Relaxed structures from a DFT study of Co at the coincidence interface of Mo(001) with TiN(001)

They can include metastable forms and reference structures, such as a clean host or a free molecule. Learned potentials proposed many of the starting structures, and made any amorphous part.

A periodic cell (1 Co and 127 Mo atoms, net moment 2.5 μB), relaxed in r2SCAN:
128
Lattice="12.6031 0 0 0 12.6031 0 0 0 12.6031" pbc="T T T"
Co -0.001 0.001 0
Mo 3.112 0.001 0
Mo 6.301 0.001 0
Mo 9.49 0 0
Mo 0 3.114 -0.001
Mo 3.149 3.15 -0.001
Mo 6.301 3.15 -0.001
Mo 9.454 3.149 0
Mo -0.001 6.302 0
Mo 3.15 6.302 -0.001
Mo 6.301 6.302 0
Mo 9.453 6.302 0
Mo -0.001 9.49 0
Mo 3.149 9.455 0
Mo 6.301 9.454 0
Mo 9.454 9.455 0
Mo 1.573 1.575 1.574
Mo 4.724 1.575 1.574
Mo 7.877 1.575 1.574
Mo 11.028 1.576 1.574
Mo 1.574 4.726 1.574
Mo 4.724 4.726 1.574
Mo 7.878 4.725 1.574
Mo 11.029 4.726 1.573
Mo 1.574 7.879 1.574
Mo 4.724 7.879 1.575
Mo 7.878 7.879 1.574
Mo 11.028 7.878 1.574
Mo 1.575 11.03 1.574
Mo 4.724 11.03 1.573
Mo 7.877 11.029 1.574
Mo 11.027 11.028 1.575
Mo -0.001 0.001 3.112
Mo 3.148 0.001 3.149
Mo 6.301 0.001 3.148
Mo 9.454 0.001 3.148
Mo 0 3.149 3.148
Mo 6.301 3.151 3.15
Mo 0 6.302 3.149
Mo 3.15 6.302 3.149
Mo -0.001 9.455 3.148
Mo 6.301 9.454 3.15
Mo 3.151 3.151 3.15
Mo 9.452 3.152 3.151
Mo 6.301 6.302 3.152
Mo 9.453 6.302 3.15
Mo 3.151 9.453 3.15
Mo 9.452 9.454 3.151
Mo 1.573 1.575 4.724
Mo 4.724 1.575 4.724
Mo 7.878 1.575 4.724
Mo 11.029 1.575 4.724
Mo 1.574 4.725 4.724
Mo 4.725 4.726 4.725
Mo 7.877 4.726 4.725
Mo 11.028 4.726 4.724
Mo 1.574 7.879 4.724
Mo 4.725 7.878 4.726
Mo 7.877 7.878 4.725
Mo 11.029 7.879 4.724
Mo 1.574 11.03 4.725
Mo 4.724 11.029 4.724
Mo 7.878 11.03 4.724
Mo 11.029 11.03 4.725
Mo 0 0.001 6.301
Mo 3.148 0.001 6.302
Mo 6.301 0.001 6.301
Mo 9.454 0.001 6.301
Mo 0 3.15 6.301
Mo 3.15 3.151 6.301
Mo 6.301 3.154 6.301
Mo 9.453 3.151 6.301
Mo -0.001 6.302 6.301
Mo 3.153 6.302 6.301
Mo 6.301 6.302 6.301
Mo 9.449 6.302 6.301
Mo 0 9.454 6.301
Mo 3.15 9.454 6.301
Mo 6.302 9.45 6.301
Mo 9.453 9.454 6.301
Mo 1.574 1.575 7.877
Mo 4.724 1.575 7.878
Mo 7.878 1.575 7.878
Mo 11.029 1.575 7.878
Mo 1.574 4.725 7.878
Mo 4.725 4.726 7.877
Mo 7.877 4.726 7.877
Mo 11.028 4.725 7.878
Mo 1.574 7.879 7.878
Mo 4.725 7.878 7.877
Mo 7.877 7.878 7.877
Mo 11.028 7.879 7.878
Mo 1.573 11.029 7.878
Mo 4.724 11.029 7.878
Mo 7.878 11.029 7.878
Mo 11.029 11.029 7.878
Mo 6.301 6.302 9.45
Mo 0.001 0.001 9.491
Mo 3.149 0.001 9.454
Mo 6.301 0.001 9.454
Mo 9.454 0 9.454
Mo 0 3.149 9.454
Mo 3.15 3.151 9.451
Mo 6.301 3.151 9.453
Mo 9.452 3.151 9.452
Mo -0.001 6.302 9.454
Mo 3.15 6.302 9.452
Mo 9.453 6.302 9.453
Mo -0.001 9.455 9.454
Mo 3.15 9.452 9.451
Mo 6.301 9.454 9.453
Mo 9.452 9.453 9.452
Mo 1.575 1.576 11.027
Mo 4.725 1.575 11.029
Mo 7.878 1.574 11.029
Mo 11.028 1.574 11.029
Mo 1.574 4.726 11.028
Mo 4.724 4.725 11.028
Mo 7.878 4.725 11.028
Mo 11.028 4.725 11.029
Mo 1.573 7.878 11.029
Mo 4.724 7.879 11.029
Mo 7.878 7.878 11.028
Mo 11.029 7.878 11.029
Mo 1.574 11.028 11.029
Mo 4.725 11.029 11.028
Mo 7.878 11.029 11.028
Mo 11.029 11.029 11.029

A periodic cell (1 Co and 128 Mo atoms), relaxed in r2SCAN:
129
Lattice="12.6031 0 0 0 12.6031 0 0 0 12.6031" pbc="T T T"
Mo 3.14 0.026 0.009
Mo 6.296 0.006 0.008
Mo 9.443 0.001 0.008
Mo 12.594 0.009 0.008
Mo 6.285 3.065 0.011
Mo 9.46 3.143 0.008
Mo 0 3.159 0.008
Mo 3.153 3.175 0.009
Mo 3.055 6.314 0.01
Mo 9.541 6.32 0.008
Mo 12.598 6.306 0.008
Mo 5.802 6.792 0.013
Mo 3.1 9.504 0.009
Mo 6.289 9.545 0.009
Mo 9.427 9.451 0.008
Mo 12.578 9.463 0.008
Mo 1.578 1.59 1.583
Mo 4.723 1.583 1.584
Mo 7.883 1.552 1.593
Mo 11.032 1.57 1.577
Mo 1.577 4.734 1.588
Mo 4.743 4.746 1.588
Mo 11.049 4.721 1.593
Mo 1.534 7.896 1.594
Mo 7.855 7.861 1.587
Mo 11.02 7.881 1.585
Mo 1.555 11.049 1.583
Mo 7.87 11.025 1.587
Mo 11.013 11.025 1.584
Mo 4.708 11.068 1.592
Mo 4.588 8.016 1.71
Mo 8.012 4.588 1.902
Mo 3.138 0.021 3.165
Mo 6.295 0.005 3.163
Mo 12.596 0.006 3.158
Mo 6.29 3.127 3.203
Mo 9.512 3.091 3.222
Mo 0.014 3.153 3.163
Mo 3.161 3.169 3.154
Mo 3.124 6.306 3.176
Mo 6.282 6.323 3.162
Mo 9.476 6.312 3.2
Mo 12.6 6.308 3.163
Mo 9.435 9.441 3.153
Mo 3.111 9.492 3.193
Mo 6.297 9.48 3.175
Mo 12.581 9.463 3.165
Mo 9.45 12.588 3.162
Mo 1.576 1.58 4.734
Mo 4.718 1.579 4.736
Mo 7.878 1.558 4.749
Mo 11.041 1.561 4.74
Mo 1.578 4.729 4.737
Mo 4.726 4.738 4.74
Mo 11.043 4.725 4.749
Mo 1.561 7.884 4.744
Mo 7.865 7.878 4.74
Mo 11.024 7.885 4.736
Mo 1.563 11.04 4.737
Mo 4.72 11.041 4.742
Mo 7.875 11.024 4.737
Mo 11.022 11.027 4.734
Mo 7.876 4.728 4.796
Mo 4.714 7.889 4.751
Mo 3.145 0.014 6.31
Mo 6.294 0 6.311
Mo 12.6 0.003 6.31
Mo 6.293 3.148 6.311
Mo 9.466 3.137 6.308
Mo 0.013 3.153 6.309
Mo 3.151 3.163 6.311
Mo 0 6.308 6.309
Mo 3.144 6.312 6.312
Mo 6.29 6.311 6.311
Mo 9.455 6.309 6.309
Mo 3.136 9.467 6.311
Mo 6.291 9.459 6.311
Mo 9.44 9.452 6.31
Mo 12.588 9.459 6.31
Mo 9.448 12.591 6.31
Mo 7.876 4.726 7.823
Mo 1.577 1.58 7.885
Mo 4.717 1.578 7.883
Mo 7.878 1.557 7.869
Mo 11.042 1.56 7.878
Mo 1.579 4.729 7.883
Mo 4.726 4.738 7.88
Mo 11.044 4.724 7.868
Mo 1.563 7.883 7.877
Mo 4.715 7.889 7.871
Mo 7.866 7.877 7.88
Mo 11.025 7.885 7.883
Mo 1.563 11.039 7.884
Mo 4.72 11.041 7.879
Mo 7.874 11.024 7.882
Mo 11.022 11.025 7.885
Mo 6.289 3.124 9.418
Mo 9.515 3.087 9.393
Mo 3.125 6.305 9.447
Mo 9.478 6.313 9.416
Mo 3.112 9.491 9.428
Mo 6.297 9.478 9.447
Mo 3.139 0.021 9.456
Mo 6.294 0.002 9.457
Mo 12.598 0.006 9.461
Mo 0.015 3.153 9.456
Mo 3.161 3.168 9.467
Mo 6.282 6.319 9.462
Mo 12.6 6.309 9.457
Mo 9.434 9.442 9.466
Mo 12.582 9.465 9.456
Mo 9.45 12.588 9.457
Mo 8.02 4.582 10.708
Mo 4.587 8.016 10.915
Mo 1.578 1.59 11.036
Mo 4.722 1.583 11.036
Mo 7.881 1.552 11.026
Mo 11.033 1.568 11.041
Mo 1.577 4.732 11.032
Mo 4.743 4.747 11.033
Mo 11.051 4.72 11.025
Mo 1.535 7.895 11.027
Mo 7.855 7.857 11.034
Mo 11.02 7.88 11.035
Mo 1.554 11.048 11.038
Mo 7.87 11.024 11.032
Mo 11.012 11.023 11.037
Mo 4.707 11.067 11.027
Co 7.28 5.332 12.601

A periodic cell (1 Co, 73 Mo, 36 N and 36 Ti atoms), relaxed in r2SCAN with the first 26 atoms held:
146
Lattice="6.3013 6.3013 0 -6.3013 6.3013 0 -0.3913 -0.3913 23.6406" pbc="T T T"
Ti 0.128 2.231 19.224
N -2.032 6.373 19.151
Ti 2.118 4.221 19.257
N -4.114 4.291 19.339
Ti 0.077 6.375 19.267
Ti -2.03 8.482 19.267
Ti 2.101 8.51 19.252
Ti 0.106 10.506 19.252
Ti -2.035 4.213 19.351
N 0.045 4.298 19.352
N 4.235 4.281 19.358
N 2.178 6.338 19.358
Ti -4.191 6.37 19.351
Ti 4.269 6.372 19.354
N 0.043 8.448 19.354
N -4.107 8.45 19.352
N 0.029 0.049 19.465
N -2.054 2.132 19.465
Mo -3.588 4.816 21.495
Mo -0.289 4.812 21.5
Mo 2.977 5.08 21.509
Mo -3.592 8.115 21.5
Mo -0.277 8.128 21.508
Mo -0.518 1.585 21.584
Mo 3.044 7.966 21.555
Mo -0.438 11.449 21.555
Mo 0.068 2.171 0.998
Mo -3.088 5.318 0.989
Mo 0.055 5.321 0.979
Mo 3.194 5.298 0.99
Mo -3.082 8.459 0.981
Mo 0.048 8.453 0.981
Mo 3.19 8.469 1.002
Mo 0.064 11.596 1.002
Mo -1.52 3.744 2.539
Mo 1.634 3.737 2.531
Mo -4.661 6.884 2.539
Mo -1.518 6.886 2.52
Mo 1.625 6.884 2.537
Mo -1.52 10.029 2.537
Mo 1.631 10.035 2.546
Mo 4.781 6.884 2.587
Mo 0.058 2.162 4.131
Mo 0.056 5.319 4.142
Mo -3.086 8.461 4.144
Mo -3.094 5.31 4.152
Mo 3.205 5.308 4.153
Mo 0.055 8.46 4.159
Mo 3.198 8.461 4.151
Mo 0.057 11.603 4.15
Mo -1.529 3.745 5.688
Mo 1.642 3.746 5.686
Mo -4.661 6.875 5.687
Mo -1.52 6.885 5.718
Mo 1.635 6.884 5.72
Mo 4.769 6.874 5.703
Mo -1.521 10.04 5.721
Mo 1.632 10.037 5.724
Mo 0.057 2.16 7.204
Mo -3.092 5.31 7.317
Mo 3.207 5.308 7.314
Mo 0.057 5.359 7.3
Mo -3.045 8.461 7.299
Mo 0.055 8.459 7.316
Mo 3.16 8.461 7.299
Mo 0.058 11.564 7.299
Mo -1.4 3.62 8.745
Mo 1.518 3.62 8.746
Mo -4.785 7.002 8.744
Mo 4.901 7.003 8.751
Mo -1.557 6.849 8.906
Mo 1.671 6.846 8.901
Mo -1.558 10.076 8.904
Mo 1.673 10.074 8.901
Co 0.058 8.462 10.105
Mo 0.058 2.155 10.561
Mo 0.062 5.728 10.629
Mo -2.68 8.465 10.627
Mo 2.789 8.46 10.631
Mo 0.059 11.194 10.63
Mo -2.179 4.389 10.987
Mo 2.29 4.396 10.991
Mo -4.016 6.228 10.989
Mo 4.128 6.231 10.997
Ti 0.059 8.464 12.374
N 0.058 6.369 12.789
N -2.036 8.463 12.787
N 2.151 8.461 12.801
N 0.056 10.556 12.801
N 0.055 2.158 12.88
Ti 0.056 0.116 12.962
Ti -1.988 2.16 12.962
Ti 2.101 2.164 12.965
Ti -4.201 4.203 13.001
Ti 0.059 4.204 12.963
N -2.044 4.263 13.009
N 2.16 4.264 13.019
N -4.143 6.361 13.01
Ti -1.985 6.419 12.987
Ti 2.103 6.419 13.001
N 4.258 6.361 13.024
Ti -1.986 10.508 13
Ti -2.04 4.255 15.035
Ti -4.15 6.364 15.035
N -2.045 6.36 15.034
Ti 0.059 6.397 15.034
Ti -2.008 8.465 15.034
N 0.059 8.464 15.048
N -2.056 2.161 15.077
Ti 0.058 2.162 15.111
N -4.141 4.265 15.063
N 0.056 4.276 15.066
Ti 2.154 4.257 15.055
N 4.259 4.265 15.064
N -6.244 6.35 15.078
N 2.162 6.363 15.065
Ti 4.265 6.367 15.055
N -4.129 8.461 15.065
Ti 2.124 8.464 15.058
Ti 0.057 10.529 15.058
Ti 0.041 0.058 17.242
Ti -2.046 2.144 17.242
N 0.056 2.161 17.185
N -2.044 4.25 17.2
Ti -4.126 4.279 17.172
Ti 0.039 4.281 17.193
N 2.158 4.262 17.179
Ti 4.259 4.288 17.193
N -4.155 6.361 17.201
Ti -2.05 6.355 17.18
N 0.065 6.365 17.175
Ti 2.183 6.363 17.192
N 4.262 6.367 17.22
Ti -4.125 8.443 17.193
N -2.04 8.471 17.174
Ti 0.046 8.451 17.201
N 2.159 8.464 17.177
N 0.059 10.563 17.177
Mo 1.241 3.345 22.996
Mo -1.909 3.367 23.034
Mo -5.039 6.496 23.033
Mo -1.912 6.494 22.953
Mo 1.222 6.498 22.994
Mo -1.906 9.628 22.994
Mo 1.232 9.636 23.005
Mo 4.384 6.488 23.181

A periodic cell (1 Co, 73 Mo, 36 N and 36 Ti atoms, net moment 1 μB), relaxed in r2SCAN with the first 26 atoms held:
146
Lattice="6.3013 6.3013 0 -6.3013 6.3013 0 -0.3913 -0.3913 23.6406" pbc="T T T"
Ti 0.128 2.231 19.224
N -2.032 6.373 19.151
Ti 2.118 4.221 19.257
N -4.114 4.291 19.339
Ti 0.077 6.375 19.267
Ti -2.03 8.482 19.267
Ti 2.101 8.51 19.252
Ti 0.106 10.506 19.252
Ti -2.035 4.213 19.351
N 0.045 4.298 19.352
N 4.235 4.281 19.358
N 2.178 6.338 19.358
Ti -4.191 6.37 19.351
Ti 4.269 6.372 19.354
N 0.043 8.448 19.354
N -4.107 8.45 19.352
N 0.029 0.049 19.465
N -2.054 2.132 19.465
Mo -3.588 4.816 21.495
Mo -0.289 4.812 21.5
Mo 2.977 5.08 21.509
Mo -3.592 8.115 21.5
Mo -0.277 8.128 21.508
Mo -0.518 1.585 21.584
Mo 3.044 7.966 21.555
Mo -0.438 11.449 21.555
Mo 0.062 2.166 1.002
Mo -3.094 5.312 0.986
Mo 0.049 5.317 0.979
Mo 3.19 5.294 0.985
Mo 0.044 8.448 0.98
Mo -3.087 8.454 0.981
Mo 3.186 8.464 1.002
Mo 0.059 11.591 1.002
Mo -1.527 3.736 2.539
Mo 1.626 3.73 2.529
Mo -4.67 6.878 2.538
Mo -1.527 6.879 2.521
Mo 1.617 6.879 2.532
Mo -1.526 10.022 2.532
Mo 4.772 6.875 2.591
Mo 1.625 10.029 2.551
Mo 0.047 2.151 4.138
Mo -3.104 5.302 4.148
Mo 0.044 5.308 4.138
Mo 3.196 5.3 4.148
Mo -3.099 8.45 4.139
Mo 0.048 8.453 4.146
Mo 3.192 8.453 4.149
Mo 0.047 11.597 4.149
Mo -1.541 3.729 5.689
Mo 1.621 3.727 5.678
Mo -4.678 6.865 5.687
Mo -1.534 6.872 5.709
Mo 1.622 6.871 5.698
Mo 4.763 6.868 5.717
Mo -1.535 10.029 5.699
Mo 1.623 10.029 5.734
Mo 0.034 2.138 7.234
Mo -3.102 5.304 7.317
Mo 0.044 5.333 7.297
Mo 3.19 5.293 7.313
Mo -3.073 8.449 7.296
Mo 0.044 8.45 7.269
Mo 3.174 8.431 7.307
Mo 0.026 11.58 7.307
Mo -1.407 3.596 8.754
Mo 1.527 3.632 8.76
Mo 1.673 6.811 8.838
Mo -4.808 6.997 8.752
Mo -1.595 10.078 8.841
Mo -1.61 6.796 8.912
Mo 4.793 6.896 8.894
Mo 1.726 10.13 8.937
Mo 0.088 8.491 10.023
Mo 2.959 8.387 10.51
Mo -0.017 11.369 10.501
Mo 0.082 2.187 10.573
Mo 0.091 5.682 10.644
Mo -2.734 8.493 10.635
Mo 2.408 4.514 10.945
Mo -2.182 4.372 10.999
Mo -4.031 6.221 10.998
Co 4.215 6.317 11.238
Ti 0.045 8.446 12.604
N 0.069 6.345 12.823
N -2.059 8.473 12.819
N 2.182 8.453 12.837
N 0.05 10.585 12.838
N 0.062 2.164 12.884
Ti 0.049 0.106 12.972
Ti -1.996 2.152 12.973
Ti 2.115 2.188 12.964
Ti -4.22 4.183 12.956
Ti 0.085 4.216 12.964
N -2.038 4.26 13.01
N 2.185 4.287 12.993
N -4.144 6.366 13.01
Ti -1.985 6.419 12.981
Ti 2.146 6.435 12.978
Ti -1.968 10.548 12.976
N 4.271 6.373 13.086
Ti -2.043 4.26 15.033
Ti -4.144 6.36 15.032
N -2.041 6.363 15.029
Ti 0.064 6.384 15.037
Ti -2.019 8.468 15.037
N 0.062 8.466 15.017
N -2.047 2.167 15.082
Ti 0.068 2.171 15.112
N -4.141 4.263 15.052
N 0.063 4.277 15.063
Ti 2.165 4.267 15.051
N -6.237 6.357 15.082
N 2.163 6.37 15.057
Ti 4.266 6.367 15.084
N -4.126 8.466 15.062
Ti 2.136 8.469 15.073
Ti 0.064 10.54 15.074
N -2.034 10.567 15.056
Ti 0.046 0.06 17.243
Ti -2.044 2.148 17.243
N 0.059 2.163 17.187
Ti -4.122 4.282 17.182
N -2.042 4.252 17.202
Ti 0.041 4.284 17.189
N 2.162 4.265 17.179
Ti 4.26 4.288 17.203
N -4.153 6.363 17.202
Ti -2.048 6.356 17.18
N 0.067 6.367 17.175
Ti 2.183 6.363 17.202
N 4.265 6.369 17.228
Ti -4.121 8.445 17.189
N -2.038 8.472 17.175
Ti 0.047 8.451 17.191
N 2.161 8.465 17.181
N 0.061 10.565 17.182
Mo 1.239 3.342 22.995
Mo -1.913 3.365 23.032
Mo -5.041 6.493 23.031
Mo -1.916 6.491 22.953
Mo 1.22 6.494 22.991
Mo -1.911 9.626 22.991
Mo 1.229 9.634 23.009
Mo 4.382 6.486 23.181

A periodic cell (1 Co, 73 Mo, 36 N and 36 Ti atoms, net moment 0.8 μB), relaxed in r2SCAN with the first 26 atoms held:
146
Lattice="6.3013 6.3013 0 -6.3013 6.3013 0 -0.3913 -0.3913 23.6406" pbc="T T T"
Ti 0.128 2.231 19.224
N -2.032 6.373 19.151
Ti 2.118 4.221 19.257
N -4.114 4.291 19.339
Ti 0.077 6.375 19.267
Ti -2.03 8.482 19.267
Ti 2.101 8.51 19.252
Ti 0.106 10.506 19.252
Ti -2.035 4.213 19.351
N 0.045 4.298 19.352
N 4.235 4.281 19.358
N 2.178 6.338 19.358
Ti -4.191 6.37 19.351
Ti 4.269 6.372 19.354
N 0.043 8.448 19.354
N -4.107 8.45 19.352
N 0.029 0.049 19.465
N -2.054 2.132 19.465
Mo -3.588 4.816 21.495
Mo -0.289 4.812 21.5
Mo 2.977 5.08 21.509
Mo -3.592 8.115 21.5
Mo -0.277 8.128 21.508
Mo -0.518 1.585 21.584
Mo 3.044 7.966 21.555
Mo -0.438 11.449 21.555
Mo 0.075 2.178 1.002
Mo -3.08 5.325 0.987
Mo 0.062 5.328 0.98
Mo 3.2 5.303 0.987
Mo -3.075 8.465 0.982
Mo 0.055 8.46 0.981
Mo 3.197 8.476 1.002
Mo 0.072 11.603 1.002
Mo 1.643 3.746 2.537
Mo -1.51 3.753 2.54
Mo -4.652 6.893 2.539
Mo -1.51 6.894 2.525
Mo 1.633 6.893 2.534
Mo -1.511 10.036 2.534
Mo 1.641 10.045 2.547
Mo 4.791 6.894 2.585
Mo 0.072 2.175 4.14
Mo -3.083 5.322 4.15
Mo 0.068 5.328 4.141
Mo 3.217 5.32 4.148
Mo -3.077 8.473 4.142
Mo 0.066 8.47 4.146
Mo 3.213 8.476 4.147
Mo 0.071 11.617 4.148
Mo -1.508 3.76 5.69
Mo 1.653 3.757 5.701
Mo -4.646 6.896 5.689
Mo -1.508 6.897 5.729
Mo 1.652 6.899 5.699
Mo 4.796 6.899 5.696
Mo -1.505 10.057 5.701
Mo 1.649 10.054 5.715
Mo 0.085 2.189 7.236
Mo -3.079 5.324 7.319
Mo 0.092 5.348 7.309
Mo 3.226 5.328 7.313
Mo -3.055 8.496 7.308
Mo 0.07 8.474 7.269
Mo 3.191 8.477 7.296
Mo 0.074 11.597 7.297
Mo -1.369 3.632 8.755
Mo 1.711 6.843 8.842
Mo -4.772 7.033 8.752
Mo 4.891 6.994 8.764
Mo -1.558 10.115 8.845
Mo 1.628 3.73 8.896
Mo -1.601 6.805 8.943
Mo 1.733 10.135 8.907
Mo 0.05 8.451 10.016
Mo 0.13 5.569 10.52
Mo -2.84 8.537 10.515
Mo 0.032 2.131 10.575
Mo 2.857 8.433 10.632
Mo 0.033 11.262 10.63
Mo -2.159 4.399 10.998
Mo 4.011 6.115 10.952
Mo -4.008 6.248 11
Co 2.204 4.311 11.235
Ti 0.073 8.477 12.598
N 0.064 6.339 12.82
N 2.175 8.45 12.835
N -2.066 8.469 12.817
N 0.046 10.58 12.835
N 0.048 2.151 12.885
Ti -1.967 6.438 12.948
Ti 0.031 0.101 12.96
Ti -2.002 2.135 12.96
Ti 2.109 2.171 12.976
Ti -4.202 4.202 12.991
Ti 0.066 4.211 12.974
N -2.043 4.257 13.01
N 4.234 6.337 12.997
N -4.149 6.362 13.011
Ti 2.087 6.378 12.978
Ti -2.027 10.491 12.977
N 2.149 4.252 13.079
Ti -2.045 4.257 15.032
Ti -4.148 6.358 15.032
N -2.044 6.36 15.023
Ti 0.055 6.384 15.047
Ti -2.02 8.46 15.047
N 0.057 8.461 15.015
N -2.058 2.154 15.074
Ti 0.048 2.153 15.114
N -4.145 4.26 15.056
N 0.049 4.267 15.069
Ti 2.151 4.255 15.081
N 4.258 4.257 15.057
N -6.25 6.347 15.075
N 2.154 6.361 15.057
Ti 4.252 6.355 15.051
N -4.138 8.454 15.069
Ti 2.134 8.461 15.063
Ti 0.055 10.538 15.063
Ti 0.037 0.055 17.237
Ti -2.048 2.139 17.238
N 0.054 2.158 17.187
N -2.047 4.248 17.202
Ti -4.126 4.278 17.173
Ti 0.031 4.28 17.195
N 2.156 4.26 17.186
Ti 4.261 4.29 17.201
N -4.157 6.359 17.203
Ti -2.053 6.352 17.185
N 0.063 6.363 17.178
Ti 2.186 6.365 17.2
N 4.26 6.364 17.221
Ti -4.126 8.436 17.194
Ti 0.043 8.447 17.19
N -2.042 8.468 17.178
N 2.157 8.462 17.178
N 0.057 10.561 17.178
Mo 1.246 3.349 22.997
Mo -1.906 3.371 23.032
Mo -5.035 6.5 23.031
Mo -1.909 6.496 22.956
Mo 1.226 6.501 22.992
Mo -1.903 9.632 22.993
Mo 1.236 9.64 23.007
Mo 4.387 6.49 23.181

A periodic cell (1 Co, 73 Mo, 36 N and 36 Ti atoms, net moment 0.9 μB), relaxed in r2SCAN with the first 26 atoms held:
146
Lattice="6.3013 6.3013 0 -6.3013 6.3013 0 -0.3913 -0.3913 23.6406" pbc="T T T"
Ti 0.128 2.231 19.224
N -2.032 6.373 19.151
Ti 2.118 4.221 19.257
N -4.114 4.291 19.339
Ti 0.077 6.375 19.267
Ti -2.03 8.482 19.267
Ti 2.101 8.51 19.252
Ti 0.106 10.506 19.252
Ti -2.035 4.213 19.351
N 0.045 4.298 19.352
N 4.235 4.281 19.358
N 2.178 6.338 19.358
Ti -4.191 6.37 19.351
Ti 4.269 6.372 19.354
N 0.043 8.448 19.354
N -4.107 8.45 19.352
N 0.029 0.049 19.465
N -2.054 2.132 19.465
Mo -3.588 4.816 21.495
Mo -0.289 4.812 21.5
Mo 2.977 5.08 21.509
Mo -3.592 8.115 21.5
Mo -0.277 8.128 21.508
Mo -0.518 1.585 21.584
Mo 3.044 7.966 21.555
Mo -0.438 11.449 21.555
Mo 0.075 2.163 1.002
Mo -3.082 5.312 0.985
Mo 0.063 5.315 0.979
Mo 3.202 5.291 0.989
Mo 0.054 8.447 0.981
Mo -3.075 8.453 0.981
Mo 3.197 8.461 1.002
Mo 0.071 11.589 1.002
Mo -1.511 3.734 2.537
Mo 1.643 3.727 2.531
Mo -4.652 6.874 2.543
Mo -1.509 6.879 2.515
Mo 1.634 6.874 2.538
Mo -1.513 10.021 2.542
Mo 1.638 10.026 2.542
Mo 4.79 6.874 2.587
Mo 0.071 2.149 4.14
Mo -3.083 5.299 4.148
Mo 0.069 5.306 4.138
Mo -3.078 8.449 4.141
Mo 3.212 8.447 4.146
Mo 0.065 8.451 4.147
Mo 0.068 11.595 4.149
Mo 3.217 5.296 4.151
Mo -1.504 3.72 5.681
Mo 1.657 3.727 5.688
Mo -4.653 6.866 5.7
Mo -1.507 6.867 5.696
Mo 1.65 6.869 5.712
Mo 4.79 6.859 5.706
Mo -1.509 10.026 5.732
Mo 1.648 10.023 5.701
Mo 0.082 2.135 7.237
Mo -3.076 5.292 7.316
Mo 0.071 5.329 7.297
Mo 3.218 5.297 7.315
Mo -3.058 8.427 7.307
Mo 0.069 8.446 7.27
Mo 3.189 8.447 7.295
Mo 0.09 11.576 7.309
Mo -1.409 3.63 8.759
Mo 1.526 3.592 8.754
Mo -1.56 6.811 8.845
Mo 4.927 6.994 8.758
Mo 1.715 10.08 8.839
Mo 1.73 6.788 8.908
Mo -4.677 6.897 8.889
Mo -1.607 10.122 8.94
Mo 0.047 8.482 10.017
Mo -2.84 8.392 10.517
Mo 0.126 11.353 10.52
Mo 0.033 2.178 10.573
Mo 0.033 5.67 10.635
Mo 2.856 8.49 10.63
Mo -2.295 4.506 10.944
Mo 2.293 4.376 11.001
Mo 4.146 6.221 11.006
Co -4.099 6.311 11.226
Ti 0.071 8.45 12.596
N 0.046 6.345 12.82
N -2.067 8.457 12.815
N 2.174 8.471 12.834
N 0.06 10.586 12.835
N 0.047 2.164 12.884
Ti 0.064 0.107 12.973
Ti -2.002 2.186 12.959
Ti 2.107 2.155 12.976
Ti -4.219 4.243 12.979
Ti 0.033 4.217 12.964
N -2.069 4.287 12.983
N 2.153 4.262 13.019
Ti -2.027 6.435 12.968
Ti 2.102 6.42 12.992
N 4.258 6.367 13.023
Ti -1.97 10.489 12.957
N -4.157 6.372 13.069
Ti -2.053 4.266 15.031
N -2.047 6.368 15.027
Ti 0.057 6.386 15.037
Ti -2.021 8.471 15.046
N 0.057 8.466 15.016
N 0.05 0.056 15.082
N -2.059 2.167 15.075
Ti 0.048 2.171 15.113
N 2.163 2.166 15.069
N -4.149 4.265 15.055
N 0.05 4.277 15.062
Ti 2.155 4.261 15.051
N 4.258 4.266 15.053
Ti -4.151 6.367 15.063
N 2.157 6.367 15.057
Ti 4.258 6.364 15.051
Ti 2.134 8.467 15.064
Ti 0.052 10.539 15.072
Ti 0.035 0.061 17.242
Ti -2.048 2.147 17.237
N 0.053 2.163 17.187
Ti -4.125 4.278 17.184
N -2.047 4.253 17.201
Ti 0.035 4.284 17.189
N 2.157 4.265 17.18
Ti 4.257 4.291 17.2
N -4.158 6.363 17.207
Ti -2.048 6.355 17.187
N 0.062 6.367 17.175
Ti 2.182 6.365 17.189
N 4.26 6.369 17.221
Ti -4.127 8.448 17.193
N -2.042 8.472 17.177
Ti 0.043 8.451 17.191
N 2.157 8.465 17.178
N 0.056 10.565 17.181
Mo 1.246 3.341 22.995
Mo -1.905 3.364 23.032
Mo -5.035 6.492 23.032
Mo -1.909 6.488 22.95
Mo 1.225 6.494 22.995
Mo -1.902 9.624 22.997
Mo 1.238 9.632 23.002
Mo 4.387 6.482 23.181
